Relaxed crystal structures

Hf5Te4 (I4/m), relaxed in PBEsol:
{"group": "I4/m", "cell": {"a": 10.599, "c": 3.738}, "sites": [["Hf", "2a", 0, 0, 0], ["Hf", "8h", 0.3106, 0.3678, 0], ["Te", "8h", 0.0509, 0.287, 0]]}

Hf4VTe4 (I4/m), relaxed in PBEsol:
{"group": "I4/m", "cell": {"a": 10.311, "c": 3.819}, "sites": [["V", "2a", 0, 0, 0], ["Hf", "8h", 0.3184, 0.3766, 0], ["Te", "8h", 0.0537, 0.286, 0]]}

UCr4C4 (I4/m), relaxed in PBEsol:
{"group": "I4/m", "cell": {"a": 7.867, "c": 2.967}, "sites": [["U", "2a", 0, 0, 0], ["Cr", "8h", 0.1775, 0.3651, 0], ["C", "8h", 0.4038, 0.2668, 0]]}

YCr4C4 (I4/m), relaxed in r2SCAN:
{"group": "I4/m", "cell": {"a": 7.743, "c": 3.243}, "sites": [["Y", "2a", 0, 0, 0], ["Cr", "8h", 0.178, 0.3654, 0], ["C", "8h", 0.4009, 0.2534, 0]]}

YCr4C4 (P42/nmc), relaxed in r2SCAN:
{"group": "P4_2/nmc", "origin": 1, "cell": {"a": 4.966, "c": 7.575}, "sites": [["Y", "2b", 0, 0, 0.5], ["Cr", "8g", 0, 0.2462, 0.1529], ["C", "8g", 0, 0.3534, 0.8667]]}
